Relaxed crystal structures

Sr(NO3)2 (Pa-3), relaxed in r2SCAN+rVV10:
{"group": "Pa-3", "cell": {"a": 7.698}, "sites": [["Sr", "4a", 0, 0, 0], ["N", "8c", 0.3424, 0.3424, 0.3424], ["O", "24d", 0.2714, 0.2806, 0.475]]}

SrCrO4 (Ia-3d), relaxed in r2SCAN+rVV10:
{"group": "Ia-3d", "cell": {"a": 12.907}, "sites": [["Sr", "24c", 0.125, 0, 0.25], ["Cr", "24d", 0.375, 0, 0.25], ["O", "96h", 0.9532, 0.0599, 0.1694]]}

SrPd3O4 (Pm-3n), relaxed in r2SCAN+rVV10:
{"group": "Pm-3n", "cell": {"a": 5.823}, "sites": [["Sr", "2a", 0, 0, 0], ["Pd", "6c", 0.25, 0, 0.5], ["O", "8e", 0.25, 0.25, 0.25]]}

Sr2Ta2O7 (Fd-3m), relaxed in r2SCAN+rVV10:
{"group": "Fd-3m", "origin": 2, "cell": {"a": 10.611}, "sites": [["Sr", "16d", 0.5, 0.5, 0.5], ["Ta", "16c", 0, 0, 0], ["O", "48f", 0.3127, 0.125, 0.125], ["O", "8b", 0.375, 0.375, 0.375]]}

Sr3SiO5 (P4/ncc), relaxed in r2SCAN+rVV10:
{"group": "P4/ncc", "origin": 1, "cell": {"a": 6.881, "c": 10.784}, "sites": [["Sr", "8f", 0.1849, 0.1849, 0.25], ["Sr", "4c", 0, 0.5, -0.006], ["Si", "4b", 0, 0, 0], ["O", "16g", 0.155, 0.8932, 0.0922], ["O", "4c", 0, 0.5, 0.2248]]}

Sr2Nb2O7 (P41212), relaxed in r2SCAN+rVV10:
{"group": "P4_12_12", "cell": {"a": 7.534, "c": 10.591}, "sites": [["Sr", "8b", 0.25, 0.001, 0.625], ["Nb", "8b", 0.25, 0.0126, 0.1278], ["O", "8b", 0.2503, 0.2491, 0.1893], ["O", "8b", 0.4366, 0.0624, -0.0007], ["O", "4a", 0.4363, 0.4363, 0], ["O", "4a", 0.0621, 0.0621, 0], ["O", "4a", 0.7491, 0.7491, 0]]}

Sr4PtO6 (R-3c), relaxed in PBEsol:
{"group": "R-3c", "cell": {"a": 9.678, "c": 11.829}, "sites": [["Sr", "6a", 0, 0, 0.25], ["Sr", "18e", 0.3675, 0, 0.25], ["Pt", "6b", 0, 0, 0], ["O", "36f", 0.1856, 0.027, 0.1001]]}

SrSeO4 (Ia-3d), relaxed in PBEsol:
{"group": "Ia-3d", "cell": {"a": 13.047}, "sites": [["Sr", "24c", 0.125, 0, 0.25], ["Se", "24d", 0.375, 0, 0.25], ["O", "96h", 0.9539, 0.0596, 0.1699]]}

SrSO4 (Ia-3d), relaxed in PBEsol:
{"group": "Ia-3d", "cell": {"a": 12.655}, "sites": [["Sr", "24c", 0.125, 0, 0.25], ["S", "24d", 0.375, 0, 0.25], ["O", "96h", 0.9463, 0.0565, 0.1749]]}

Sr3SiO5 (Pa-3), relaxed in PBEsol:
{"group": "Pa-3", "cell": {"a": 10.149}, "sites": [["Sr", "24d", 0.2516, 0.4874, 0.4933], ["Si", "8c", 0.2356, 0.2356, 0.2356], ["O", "8c", 0.3279, 0.3279, 0.3279], ["O", "24d", 0.248, 0.2744, 0.0775], ["O", "4a", 0, 0, 0], ["O", "4b", 0.5, 0.5, 0.5]]}

Sr3GeO5 (Pa-3), relaxed in PBEsol:
{"group": "Pa-3", "cell": {"a": 10.288}, "sites": [["Sr", "24d", 0.252, 0.4885, 0.4937], ["Ge", "8c", 0.2362, 0.2362, 0.2362], ["O", "8c", 0.3337, 0.3337, 0.3337], ["O", "24d", 0.2465, 0.2754, 0.068], ["O", "4a", 0, 0, 0], ["O", "4b", 0.5, 0.5, 0.5]]}

Sr3GeO5 (Pa-3), relaxed in r2SCAN+rVV10:
{"group": "Pa-3", "cell": {"a": 10.301}, "sites": [["Sr", "24d", 0.2519, 0.4885, 0.4934], ["Ge", "8c", 0.236, 0.236, 0.236], ["O", "8c", 0.3327, 0.3327, 0.3327], ["O", "24d", 0.2466, 0.2751, 0.0689], ["O", "4a", 0, 0, 0], ["O", "4b", 0.5, 0.5, 0.5]]}

Sr3GeO5 (R3m), relaxed in r2SCAN+rVV10:
{"group": "R3m", "cell": {"a": 7.421, "c": 8.595}, "sites": [["Sr", "9b", 0.8271, 0.1729, 0.1667], ["Ge", "3a", 0, 0, 0.4704], ["O", "3a", 0, 0, 0.6709], ["O", "9b", 0.1268, 0.8732, 0.3903], ["O", "3a", 0, 0, 0.0205]]}
